Relaxed structures: Pnma Sr2Si(100) on Pnma YCrO3(110)

1 cell of Sr2Si(100) on 1 of YCrO3(110), with [010] along [001]; the film is strained by +2.1% and −2.4% in the plane and +0.3% along its normal. The learned potential PET-MAD placed the film on the substrate, for up to three pairs of terminations. DFT then relaxed up to 6 Å on each side of the interface, with the rest of the substrate held and the rest of the film rigid, and the same atoms of each slab alone.

The interface (18 Cr, 54 O, 12 Si, 24 Sr and 18 Y atoms), relaxed in r2SCAN+rVV10:
126
Lattice="5.2268 0 0 0 9.3357 0 0 0 57.6" pbc="T T F"
Y 2.701 2.311 6.928
O 2.012 0.213 6.961
O 4.929 2.244 7.044
O 3.347 4.389 7.402
Cr 5.004 3.826 8.117
Cr 2.569 8.397 8.216
O 1.651 2.712 8.764
Y 0.214 0.904 8.854
O 0.524 5.33 8.902
O 3.489 7.09 9.123
O 0.995 8.165 9.236
O 3.304 0.484 9.325
Y 2.624 5.008 9.406
O 4.256 3.02 9.701
Cr 5.185 6.779 10.109
Cr 2.661 2.093 10.356
O 1.068 1.116 10.93
Y 2.512 8.466 11.125
O 2.072 3.731 11.252
O 4.188 5.478 11.321
O 1.552 6.435 11.371
O 4.674 8.172 11.525
Y 5.143 3.454 11.706
O 3.653 1.46 11.897
Cr 0 0.481 12.49
Cr 2.613 5.148 12.49
O 1.606 8.839 13.132
Y 0.095 6.888 13.299
O 0.557 2.113 13.445
O 3.621 3.832 13.592
O 1.008 4.828 13.615
O 3.171 6.548 13.761
Y 2.709 1.773 13.907
O 4.219 9.158 14.075
Cr 0 3.512 14.717
Cr 2.613 8.18 14.717
O 1.008 7.203 15.359
Y 2.518 5.252 15.526
O 2.056 0.477 15.672
O 4.219 2.196 15.819
O 1.606 3.192 15.842
O 4.67 4.912 15.989
Y 5.132 0.137 16.135
O 3.621 7.522 16.302
Cr 2.613 1.876 16.944
Cr 0 6.544 16.944
O 1.606 5.567 17.586
Y 0.095 3.616 17.754
O 0.557 8.176 17.9
O 3.621 0.56 18.047
O 1.008 1.556 18.069
O 3.171 3.276 18.216
Y 2.709 7.837 18.362
O 4.219 5.886 18.529
Cr 0 0.24 19.171
Cr 2.613 4.908 19.171
O 1.008 3.931 19.813
Y 2.518 1.98 19.981
O 2.056 6.54 20.127
O 4.219 8.26 20.274
O 1.606 9.256 20.296
O 4.67 1.64 20.443
Y 5.132 6.201 20.589
O 3.621 4.25 20.757
Cr 5.216 3.277 21.379
Cr 2.613 7.938 21.395
O 1.568 2.291 22.035
Y 0.089 0.316 22.194
O 0.537 4.901 22.384
O 3.635 6.65 22.513
O 1.022 7.606 22.526
O 3.155 0.006 22.627
Y 2.702 4.608 22.833
O 4.168 2.615 22.895
Cr 2.612 1.63 23.557
Cr 0.005 6.331 23.673
O 1.052 0.643 24.229
Y 2.526 8.045 24.442
O 2.086 3.265 24.582
O 4.201 5.03 24.716
O 1.617 5.968 24.811
Y 5.129 2.922 24.868
O 4.675 7.759 24.937
O 3.711 0.937 25.066
Cr 0.096 0.055 25.894
Cr 2.637 4.618 25.936
O 1.739 8.535 26.546
O 0.621 1.775 26.647
O 3.8 3.308 26.625
Sr 0.017 6.342 26.731
Y 2.662 1.379 26.872
Sr 5.071 3.09 28.52
Si 2.268 4.874 28.581
Si 4.584 0.063 28.947
Sr 2.026 7.942 28.968
Sr 2.312 2.203 30.813
Sr 4.644 5.907 30.901
Sr 4.809 0.023 32.012
Si 2.164 7.774 32.718
Si 4.776 3.103 32.806
Sr 2.161 4.738 33.547
Sr 2.164 0.992 34.643
Sr 4.779 7.007 34.936
Sr 4.777 3.258 36.031
Si 2.163 4.89 36.773
Si 4.778 0.224 36.862
Sr 2.165 7.926 37.604
Sr 2.163 2.335 38.699
Sr 4.775 5.656 38.99
Sr 4.777 0.069 40.086
Si 2.164 7.774 40.83
Si 4.776 3.103 40.918
Sr 2.161 4.738 41.658
Sr 2.164 0.992 42.755
Sr 4.779 7.007 43.048
Sr 4.777 3.258 44.143
Si 2.163 4.89 44.885
Si 4.778 0.224 44.974
Sr 2.165 7.915 45.655
Sr 2.169 2.345 46.848
Sr 4.78 5.631 47.189
Sr 4.78 9.276 48.178
Si 2.167 7.804 48.796
Si 4.776 3.011 49.282
Sr 2.161 5.052 50.016
Sr 2.162 1.165 50.536

The strained slab of Pnma Sr2Si(100) alone (12 Si and 24 Sr atoms), relaxed in r2SCAN+rVV10:
36
Lattice="5.2268 0 0 0 9.3357 0 0 0 38.4" pbc="T T F"
Sr 4.658 6.879 7.511
Sr 4.657 2.997 7.966
Si 2.043 5.042 8.737
Si 4.658 0.243 9.257
Sr 2.044 8.099 9.855
Sr 2.044 2.414 10.796
Sr 4.657 5.7 11.218
Sr 4.658 0.142 12.374
Si 2.044 7.816 13.069
Si 4.656 3.145 13.158
Sr 2.041 4.78 13.898
Sr 2.044 1.034 14.994
Sr 4.659 7.049 15.288
Sr 4.657 3.3 16.382
Si 2.044 4.932 17.124
Si 4.658 0.265 17.213
Sr 2.046 7.968 17.955
Sr 2.043 2.377 19.05
Sr 4.655 5.697 19.341
Sr 4.657 0.11 20.437
Si 2.044 7.816 21.181
Si 4.656 3.145 21.27
Sr 2.041 4.78 22.01
Sr 2.044 1.034 23.106
Sr 4.659 7.049 23.399
Sr 4.657 3.3 24.494
Si 2.044 4.932 25.236
Si 4.658 0.265 25.325
Sr 2.046 7.957 26.006
Sr 2.049 2.387 27.2
Sr 4.661 5.673 27.54
Sr 4.661 9.318 28.529
Si 2.048 7.845 29.147
Si 4.656 3.053 29.633
Sr 2.041 5.094 30.367
Sr 2.042 1.206 30.887

The interface (18 Cr, 54 O, 12 Si, 24 Sr and 18 Y atoms), relaxed in r2SCAN+rVV10:
126
Lattice="5.2268 0 0 0 9.3357 0 0 0 60.48" pbc="T T F"
O 2.078 7.225 7.634
O 4.452 8.883 8.038
Y 0.064 6.874 8.103
O 4.149 4.808 8.169
Cr 2.823 8.339 8.842
Cr 0.113 3.844 9.108
O 1.427 2.614 9.307
Y 0.035 0.773 9.674
O 0.78 5.459 9.857
O 3.078 0.525 10.095
Y 2.896 5.063 10.138
O 3.722 7.095 10.059
O 1.074 8.145 10.052
O 4.172 3.048 10.419
Cr 2.528 2.13 11.032
Cr 0.091 6.798 11.14
O 0.974 1.17 11.741
Y 2.527 8.548 11.907
O 2.039 3.777 11.95
O 4.239 5.434 12.172
O 1.613 6.509 12.306
O 4.68 8.199 12.377
Y 5.113 3.379 12.515
O 3.603 1.457 12.67
Cr 0 0.481 13.32
Cr 2.613 5.148 13.32
O 1.606 8.839 13.962
Y 0.095 6.888 14.13
O 0.557 2.113 14.276
O 3.621 3.832 14.423
O 1.008 4.828 14.445
O 3.171 6.548 14.592
Y 2.709 1.773 14.738
O 4.219 9.158 14.906
Cr 0 3.512 15.547
Cr 2.613 8.18 15.547
O 1.008 7.203 16.189
Y 2.518 5.252 16.357
O 2.056 0.477 16.503
O 4.219 2.196 16.65
O 1.606 3.192 16.672
O 4.67 4.912 16.819
Y 5.132 0.137 16.965
O 3.621 7.522 17.133
Cr 2.613 1.876 17.774
Cr 0 6.544 17.774
O 1.606 5.567 18.416
Y 0.095 3.616 18.584
O 0.557 8.176 18.73
O 3.621 0.56 18.877
O 1.008 1.556 18.899
O 3.171 3.276 19.046
Y 2.709 7.837 19.192
O 4.219 5.886 19.36
Cr 0 0.24 20.002
Cr 2.613 4.908 20.002
O 1.008 3.931 20.643
Y 2.518 1.98 20.811
O 2.056 6.54 20.957
O 4.219 8.26 21.104
O 1.606 9.256 21.126
O 4.67 1.64 21.273
Y 5.132 6.201 21.419
O 3.621 4.25 21.587
Cr 0.006 3.272 22.214
Cr 2.613 7.941 22.247
O 1.623 2.298 22.864
Y 0.107 0.383 23.055
O 0.534 4.908 23.18
O 3.6 6.596 23.307
O 0.969 7.642 23.404
O 3.189 9.31 23.544
Y 2.689 4.536 23.596
O 4.258 2.602 23.781
Cr 2.682 1.628 24.493
Cr 5.148 6.273 24.458
O 1.058 0.73 25.161
Y 2.372 8.059 25.317
O 2.099 3.255 25.353
O 1.565 5.945 25.493
O 4.196 4.901 25.557
Y 5.217 2.87 25.805
O 4.438 7.535 25.832
O 3.745 1.117 26.061
Cr 2.482 4.72 26.578
Cr 5.091 9.168 26.617
O 1.313 8.092 27.316
Y 0.008 6.151 27.507
O 0.927 4.122 27.58
O 3.11 5.764 28.027
Sr 2.624 8.028 29.241
Sr 2.257 4.234 29.728
Si 0.043 6.329 30.831
Si 2.627 1.483 31.243
Sr 0.005 9.317 31.756
Sr 5.101 3.734 32.756
Sr 2.6 6.93 33.055
Sr 2.571 1.431 34.357
Si 5.194 9.124 35.014
Si 2.579 4.453 35.103
Sr 5.191 6.088 35.843
Sr 5.194 2.342 36.939
Sr 2.582 8.357 37.233
Sr 2.58 4.608 38.327
Si 5.194 6.24 39.069
Si 2.581 1.574 39.159
Sr 5.195 9.276 39.901
Sr 5.193 3.685 40.995
Sr 2.578 7.006 41.287
Sr 2.58 1.419 42.383
Si 5.194 9.124 43.126
Si 2.579 4.453 43.215
Sr 5.191 6.088 43.955
Sr 5.194 2.342 45.051
Sr 2.582 8.357 45.345
Sr 2.58 4.608 46.439
Si 5.194 6.24 47.181
Si 2.581 1.574 47.271
Sr 5.195 9.265 47.951
Sr 5.199 3.695 49.145
Sr 2.584 6.981 49.485
Sr 2.584 1.29 50.474
Si 5.197 9.154 51.092
Si 2.579 4.361 51.578
Sr 5.191 6.402 52.313
Sr 5.192 2.515 52.833
